Relaxed structures from a DFT study of AlCl2 adsorbed on Mo(110)

They can include metastable forms and reference structures, such as a clean host or a free molecule. Learned potentials proposed many of the starting structures, and made any amorphous part.

A slab (AlCl2Mo64), relaxed in rev-vdW-DF2 with the first 32 atoms held:
67
Lattice="10.9074 0 0 -3.6358 10.2836 0 0 0 25" pbc="T T F"
Mo 0 0 6
Mo 2.727 0 6
Mo 5.454 0 6
Mo 8.181 0 6
Mo -0.909 2.571 6
Mo 1.818 2.571 6
Mo 4.545 2.571 6
Mo 7.272 2.571 6
Mo -1.818 5.142 6
Mo 0.909 5.142 6
Mo 3.636 5.142 6
Mo 6.363 5.142 6
Mo -2.727 7.713 6
Mo 0 7.713 6
Mo 2.727 7.713 6
Mo 5.454 7.713 6
Mo 0.909 1.285 8.226
Mo 3.636 1.285 8.226
Mo 6.363 1.285 8.226
Mo 9.089 1.285 8.226
Mo 0 3.856 8.226
Mo 2.727 3.856 8.226
Mo 5.454 3.856 8.226
Mo 8.181 3.856 8.226
Mo -0.909 6.427 8.226
Mo 1.818 6.427 8.226
Mo 4.545 6.427 8.226
Mo 7.272 6.427 8.226
Mo -1.818 8.998 8.226
Mo 0.909 8.998 8.226
Mo 3.636 8.998 8.226
Mo 6.363 8.998 8.226
Mo 0.019 0.017 10.43
Mo 1.824 2.578 10.467
Mo 4.548 2.569 10.462
Mo 7.27 2.571 10.463
Mo 9.994 2.569 10.468
Mo 0.906 5.144 10.468
Mo 3.632 5.135 10.461
Mo 9.083 5.142 10.465
Mo 6.352 5.152 10.473
Mo 0 7.714 10.461
Mo 2.737 7.703 10.469
Mo 5.438 7.714 10.458
Mo 8.176 7.712 10.468
Mo -0.905 10.281 10.458
Mo 1.824 10.279 10.464
Mo 4.551 10.283 10.47
Mo 0.909 1.282 12.59
Mo 3.632 1.281 12.6
Mo 6.348 1.31 12.597
Mo 9.094 1.297 12.601
Mo 2.715 3.834 12.59
Mo 5.464 3.829 12.595
Mo -0.007 3.854 12.607
Mo 8.189 3.863 12.606
Mo -0.912 6.419 12.604
Mo 1.793 6.407 12.587
Mo 7.292 6.434 12.609
Mo -1.798 8.996 12.617
Mo 0.869 8.999 12.597
Mo 3.6 9.007 12.647
Mo 6.415 9.011 12.598
Mo 4.521 6.396 12.675
Al 5.294 8.257 14.755
Cl 3.284 9.278 15.225
Cl 4.702 6.133 15.258

A slab (AlCl2Mo64), relaxed in rev-vdW-DF2 with the first 32 atoms held:
67
Lattice="10.9074 0 0 -3.6358 10.2836 0 0 0 25" pbc="T T F"
Mo 0 0 6
Mo 2.727 0 6
Mo 5.454 0 6
Mo 8.181 0 6
Mo -0.909 2.571 6
Mo 1.818 2.571 6
Mo 4.545 2.571 6
Mo 7.272 2.571 6
Mo -1.818 5.142 6
Mo 0.909 5.142 6
Mo 3.636 5.142 6
Mo 6.363 5.142 6
Mo -2.727 7.713 6
Mo 0 7.713 6
Mo 2.727 7.713 6
Mo 5.454 7.713 6
Mo 0.909 1.285 8.226
Mo 3.636 1.285 8.226
Mo 6.363 1.285 8.226
Mo 9.089 1.285 8.226
Mo 0 3.856 8.226
Mo 2.727 3.856 8.226
Mo 5.454 3.856 8.226
Mo 8.181 3.856 8.226
Mo -0.909 6.427 8.226
Mo 1.818 6.427 8.226
Mo 4.545 6.427 8.226
Mo 7.272 6.427 8.226
Mo -1.818 8.998 8.226
Mo 0.909 8.998 8.226
Mo 3.636 8.998 8.226
Mo 6.363 8.998 8.226
Mo 0.007 0.011 10.436
Mo 7.27 2.555 10.441
Mo 3.629 5.131 10.436
Mo 0.015 7.72 10.441
Mo 8.177 0.008 10.458
Mo 1.813 2.574 10.457
Mo 4.548 2.568 10.466
Mo 9.991 2.576 10.469
Mo 0.902 5.147 10.469
Mo 6.376 5.13 10.474
Mo 9.08 5.148 10.491
Mo -2.712 7.704 10.474
Mo 2.718 7.714 10.458
Mo 5.453 7.714 10.45
Mo -0.905 10.282 10.466
Mo 1.824 10.279 10.473
Mo 0.904 1.273 12.599
Mo 3.628 1.291 12.598
Mo 6.37 1.282 12.605
Mo 9.062 1.313 12.613
Mo 0.084 3.797 12.612
Mo 5.46 3.841 12.596
Mo 8.207 3.837 12.638
Mo 2.737 3.866 12.599
Mo -0.881 6.409 12.639
Mo 1.782 6.443 12.613
Mo 4.523 6.394 12.59
Mo -1.802 8.997 12.596
Mo 0.915 8.993 12.605
Mo 6.388 9.03 12.59
Mo 7.167 6.501 12.711
Mo 3.649 8.989 12.653
Cl 8.561 5.516 14.533
Al 5.369 7.772 14.668
Cl 5.403 7.748 16.781

A slab (AlCl2Mo64), relaxed in rev-vdW-DF2 with the first 32 atoms held:
67
Lattice="10.9074 0 0 -3.6358 10.2836 0 0 0 25" pbc="T T F"
Mo 0 0 6
Mo 2.727 0 6
Mo 5.454 0 6
Mo 8.181 0 6
Mo -0.909 2.571 6
Mo 1.818 2.571 6
Mo 4.545 2.571 6
Mo 7.272 2.571 6
Mo -1.818 5.142 6
Mo 0.909 5.142 6
Mo 3.636 5.142 6
Mo 6.363 5.142 6
Mo -2.727 7.713 6
Mo 0 7.713 6
Mo 2.727 7.713 6
Mo 5.454 7.713 6
Mo 0.909 1.285 8.226
Mo 3.636 1.285 8.226
Mo 6.363 1.285 8.226
Mo 9.089 1.285 8.226
Mo 0 3.856 8.226
Mo 2.727 3.856 8.226
Mo 5.454 3.856 8.226
Mo 8.181 3.856 8.226
Mo -0.909 6.427 8.226
Mo 1.818 6.427 8.226
Mo 4.545 6.427 8.226
Mo 7.272 6.427 8.226
Mo -1.818 8.998 8.226
Mo 0.909 8.998 8.226
Mo 3.636 8.998 8.226
Mo 6.363 8.998 8.226
Mo 6.377 5.172 10.421
Mo 5.447 0.005 10.47
Mo 8.173 0.005 10.466
Mo 10.905 0.002 10.464
Mo 1.825 2.574 10.479
Mo 4.542 2.557 10.468
Mo 7.266 2.57 10.469
Mo 9.994 2.571 10.458
Mo -1.815 5.137 10.464
Mo 0.917 5.133 10.468
Mo 3.639 5.143 10.462
Mo -2.722 7.72 10.466
Mo 0.005 7.714 10.468
Mo 2.729 7.708 10.463
Mo 5.45 7.719 10.463
Mo -0.914 10.272 10.456
Mo 5.477 3.945 12.546
Mo 3.65 1.247 12.631
Mo 0.872 1.277 12.576
Mo 9.089 1.288 12.594
Mo -0.03 3.86 12.61
Mo 8.196 3.855 12.61
Mo -0.909 6.424 12.605
Mo 1.822 6.399 12.601
Mo 7.276 6.439 12.582
Mo 4.536 6.45 12.624
Mo -1.82 8.986 12.6
Mo 0.891 8.994 12.598
Mo 3.641 8.961 12.599
Mo 6.364 8.995 12.603
Mo 6.38 1.233 12.687
Mo 2.675 3.857 12.664
Al 5.183 2.768 14.743
Cl 2.917 2.203 14.942
Cl 6.4 1.012 15.401

A slab (AlCl2Mo64), relaxed in rev-vdW-DF2 with the first 32 atoms held:
67
Lattice="10.9074 0 0 -3.6358 10.2836 0 0 0 25" pbc="T T F"
Mo 0 0 6
Mo 2.727 0 6
Mo 5.454 0 6
Mo 8.181 0 6
Mo -0.909 2.571 6
Mo 1.818 2.571 6
Mo 4.545 2.571 6
Mo 7.272 2.571 6
Mo -1.818 5.142 6
Mo 0.909 5.142 6
Mo 3.636 5.142 6
Mo 6.363 5.142 6
Mo -2.727 7.713 6
Mo 0 7.713 6
Mo 2.727 7.713 6
Mo 5.454 7.713 6
Mo 0.909 1.285 8.226
Mo 3.636 1.285 8.226
Mo 6.363 1.285 8.226
Mo 9.089 1.285 8.226
Mo 0 3.856 8.226
Mo 2.727 3.856 8.226
Mo 5.454 3.856 8.226
Mo 8.181 3.856 8.226
Mo -0.909 6.427 8.226
Mo 1.818 6.427 8.226
Mo 4.545 6.427 8.226
Mo 7.272 6.427 8.226
Mo -1.818 8.998 8.226
Mo 0.909 8.998 8.226
Mo 3.636 8.998 8.226
Mo 6.363 8.998 8.226
Mo 0.001 -0.001 10.454
Mo 5.457 0.007 10.463
Mo 8.185 0 10.462
Mo -0.907 2.567 10.462
Mo 1.819 2.57 10.455
Mo 4.54 2.573 10.464
Mo 7.273 2.57 10.474
Mo 0.895 5.137 10.456
Mo 3.632 5.144 10.459
Mo 6.359 5.146 10.464
Mo 9.084 5.137 10.463
Mo -2.717 7.708 10.472
Mo 0.013 7.704 10.475
Mo 2.727 7.727 10.456
Mo 5.455 7.712 10.455
Mo -0.901 10.276 10.472
Mo 0.903 1.288 12.603
Mo 3.625 1.322 12.599
Mo 6.378 1.302 12.588
Mo 9.102 1.276 12.607
Mo 0.008 3.837 12.587
Mo 2.733 3.847 12.618
Mo 8.169 3.837 12.588
Mo 5.451 3.858 12.601
Mo 1.871 6.39 12.615
Mo 4.556 6.425 12.618
Mo 7.234 6.425 12.599
Mo -1.843 9.016 12.576
Mo 3.657 8.997 12.587
Mo 6.359 9.003 12.603
Mo -0.949 6.396 12.662
Mo 0.925 9.047 12.662
Al 0.789 7.155 14.801
Cl -1.319 6.487 15.274
Cl 0.718 9.364 15.274

A slab (AlCl2Mo64), relaxed in rev-vdW-DF2 with the first 32 atoms held:
67
Lattice="10.9074 0 0 -3.6358 10.2836 0 0 0 25" pbc="T T F"
Mo 0 0 6
Mo 2.727 0 6
Mo 5.454 0 6
Mo 8.181 0 6
Mo -0.909 2.571 6
Mo 1.818 2.571 6
Mo 4.545 2.571 6
Mo 7.272 2.571 6
Mo -1.818 5.142 6
Mo 0.909 5.142 6
Mo 3.636 5.142 6
Mo 6.363 5.142 6
Mo -2.727 7.713 6
Mo 0 7.713 6
Mo 2.727 7.713 6
Mo 5.454 7.713 6
Mo 0.909 1.285 8.226
Mo 3.636 1.285 8.226
Mo 6.363 1.285 8.226
Mo 9.089 1.285 8.226
Mo 0 3.856 8.226
Mo 2.727 3.856 8.226
Mo 5.454 3.856 8.226
Mo 8.181 3.856 8.226
Mo -0.909 6.427 8.226
Mo 1.818 6.427 8.226
Mo 4.545 6.427 8.226
Mo 7.272 6.427 8.226
Mo -1.818 8.998 8.226
Mo 0.909 8.998 8.226
Mo 3.636 8.998 8.226
Mo 6.363 8.998 8.226
Mo 2.746 0.003 10.442
Mo 0.013 0.001 10.47
Mo 8.184 0.006 10.456
Mo 1.816 2.552 10.45
Mo 4.544 2.566 10.46
Mo 7.266 2.577 10.45
Mo 9.996 2.574 10.464
Mo 0.909 5.14 10.476
Mo 3.626 5.135 10.466
Mo 6.353 5.135 10.452
Mo 9.082 5.151 10.463
Mo -2.728 7.713 10.47
Mo 0 7.719 10.451
Mo 2.73 7.699 10.473
Mo 5.471 7.713 10.477
Mo 1.824 10.275 10.457
Mo 0.917 1.3 12.579
Mo 3.629 1.304 12.604
Mo 6.363 1.301 12.608
Mo 9.084 1.311 12.6
Mo 2.778 3.809 12.613
Mo 5.53 3.794 12.612
Mo -0.019 3.851 12.595
Mo 8.177 3.881 12.61
Mo -0.856 6.377 12.608
Mo 1.728 6.489 12.646
Mo -1.77 8.973 12.609
Mo 0.905 9.001 12.613
Mo 3.632 9.062 12.626
Mo 6.343 9.078 12.625
Mo 4.561 6.344 12.655
Mo 7.258 6.41 12.675
Cl 2.908 5.413 14.541
Cl 7.745 8.128 14.589
Al 4.953 7.963 14.718
